Relaxed point defects in HfGaCo2 (Fm-3m)

Each is one defect in a periodic cell, named by the atoms that it adds and removes. Nearby atoms may have rearranged, and its site needn't be the most stable one. Unless it was free, the lattice is the bulk crystal's, which may come from another functional.

One interstitial H atom (Co8Ga4HHf4, net moment 0.2 μB), relaxed in r2SCAN with the lattice free:
17
Lattice="0 6.1216 0.0329 -6.1326 6.1216 0.0329 15.3315 -15.269 5.8185" pbc="T T T"
Hf 0.018 0.027 0.055
Hf -3.049 3.065 0.072
Ga 0.018 3.059 0.069
Ga -3.049 6.21 0.141
Co 1.559 -1.523 1.496
Co -1.508 1.559 1.549
Co 1.543 1.559 1.549
Co -1.523 4.599 1.529
Ga 6.15 -0.052 2.937
Ga 3.084 -3.023 2.976
Hf 6.15 -3.028 2.974
Hf 3.084 0.009 2.991
Co 7.67 -7.616 4.432
Co 10.763 -7.616 4.432
H 6.15 -4.555 4.448
Co 7.772 -4.555 4.448
Co 10.661 -4.555 4.448
